Relaxed structures: P3121 Se(10-10) on F-43m BP(110)

2 cells of Se(10-10) on 3 of BP(110), with [1-210] along [001]; the film is strained by +5.0% and −4.6% in the plane and +0.6% along its normal. The learned potential PET-MAD placed the film on the substrate, for up to three pairs of terminations. DFT then relaxed up to 6 Å on each side of the interface, with the rest of the substrate held and the rest of the film rigid, and the same atoms of each slab alone.

The interface (B42P42Se36), relaxed in r2SCAN+rVV10:
120
Lattice="0 4.527 0 -9.6031 0 0 0 0 57.6" pbc="T T F"
P -6.402 1.087 6.927
P -3.201 1.087 6.927
P 0.001 1.087 6.927
B -8.002 2.029 7.398
B -4.801 2.029 7.398
B -1.599 2.029 7.398
B -6.402 0.004 8.646
B -3.201 0.004 8.646
B 0 0.004 8.646
P -8.002 3.427 8.669
P -4.801 3.427 8.669
P -1.6 3.427 8.669
P -6.401 1.128 10.266
P -3.2 1.128 10.266
P 0.001 1.128 10.266
B -8.002 2.262 10.279
B -4.801 2.262 10.279
B -1.599 2.262 10.279
B -6.402 0 11.873
B -3.201 0 11.873
B 0 0 11.873
P -8.003 3.395 11.873
P -4.802 3.395 11.873
P -1.601 3.395 11.873
P -6.402 1.132 13.473
P -3.201 1.132 13.473
P 0 1.132 13.473
B -8.003 2.264 13.473
B -4.802 2.264 13.473
B -1.601 2.264 13.473
B -6.402 0 15.074
B -3.201 0 15.074
B 0 0 15.074
P -8.003 3.395 15.074
P -4.802 3.395 15.074
P -1.601 3.395 15.074
P -6.402 1.132 16.674
P -3.201 1.132 16.674
P 0 1.132 16.674
B -8.003 2.264 16.674
B -4.802 2.264 16.674
B -1.601 2.264 16.674
B -6.402 0 18.275
B -3.201 0 18.275
B 0 0 18.275
P -8.003 3.395 18.275
P -4.802 3.395 18.275
P -1.601 3.395 18.275
P -6.402 1.132 19.875
P -3.201 1.132 19.875
P 0 1.132 19.875
B -8.003 2.264 19.875
B -4.802 2.264 19.875
B -1.601 2.264 19.875
B -6.402 0 21.476
B -3.201 0 21.476
B 0 0 21.476
P -8.003 3.395 21.476
P -4.802 3.395 21.476
P -1.601 3.395 21.476
P -6.401 1.131 23.072
P -3.201 1.133 23.087
P 0 1.131 23.07
B -8.002 2.263 23.089
B -4.802 2.264 23.073
B -1.601 2.265 23.072
B -9.598 0.004 24.666
B -6.407 0.004 24.671
P -8.002 3.409 24.701
P -4.793 3.392 24.672
P -1.61 3.392 24.67
B -3.202 4.519 24.693
P -9.599 1.165 26.234
P -6.407 1.165 26.243
B -1.604 2.236 26.247
B -4.798 2.237 26.252
P -3.201 1.057 26.351
B -8.003 2.328 26.351
B -0.071 0.108 27.84
B -6.323 0.113 27.859
P -4.892 3.305 27.86
P -1.501 3.298 27.855
P -8.002 3.603 28.022
B -3.192 4.296 28.012
Se -5.86 1.546 29.331
Se -0.474 1.531 29.324
Se -3.163 0.841 29.8
Se -7.997 4.222 30.573
Se -3.077 3.806 31.415
Se -8.218 2.615 32.108
Se -5.716 4.411 33.844
Se -0.928 4.462 33.798
Se -2.547 1.382 34.734
Se -7.325 1.335 34.786
Se -8.937 4.362 35.594
Se -4.136 4.362 35.594
Se -5.739 2.104 37.599
Se -0.937 2.104 37.599
Se -7.353 3.61 38.467
Se -2.551 3.61 38.467
Se -8.937 2.098 39.35
Se -4.136 2.098 39.35
Se -5.739 4.367 41.355
Se -0.937 4.367 41.355
Se -7.353 1.347 42.223
Se -2.551 1.347 42.223
Se -8.937 4.362 43.106
Se -4.136 4.362 43.106
Se -5.739 2.104 45.111
Se -0.937 2.104 45.111
Se -7.353 3.61 45.979
Se -2.551 3.61 45.979
Se -8.95 2.118 46.852
Se -4.148 2.118 46.852
Se -5.776 4.377 49.027
Se -0.975 4.377 49.027
Se -7.357 1.338 49.95
Se -2.556 1.338 49.95
Se -8.984 4.4 50.763
Se -4.183 4.4 50.763

The strained slab of P3121 Se(10-10) alone (Se36), relaxed in r2SCAN+rVV10:
36
Lattice="0 4.527 0 -9.6031 0 0 0 0 34.56" pbc="T T F"
Se -5.707 2.13 6.891
Se -0.905 2.13 6.891
Se -7.324 3.602 7.741
Se -2.523 3.602 7.741
Se -8.926 2.099 8.631
Se -4.124 2.099 8.631
Se -5.733 4.365 10.779
Se -0.931 4.365 10.779
Se -7.334 1.354 11.634
Se -2.533 1.354 11.634
Se -8.927 4.364 12.528
Se -4.125 4.364 12.528
Se -5.728 2.106 14.533
Se -0.926 2.106 14.533
Se -7.342 3.612 15.402
Se -2.54 3.612 15.402
Se -8.927 2.101 16.284
Se -4.125 2.101 16.284
Se -5.728 4.37 18.289
Se -0.926 4.37 18.289
Se -7.342 1.349 19.158
Se -2.54 1.349 19.158
Se -8.927 4.364 20.04
Se -4.125 4.364 20.04
Se -5.728 2.106 22.045
Se -0.926 2.106 22.045
Se -7.342 3.612 22.914
Se -2.54 3.612 22.914
Se -8.939 2.12 23.787
Se -4.137 2.12 23.787
Se -5.765 4.38 25.961
Se -0.964 4.38 25.961
Se -7.347 1.34 26.885
Se -2.545 1.34 26.885
Se -8.974 4.402 27.697
Se -4.172 4.402 27.697
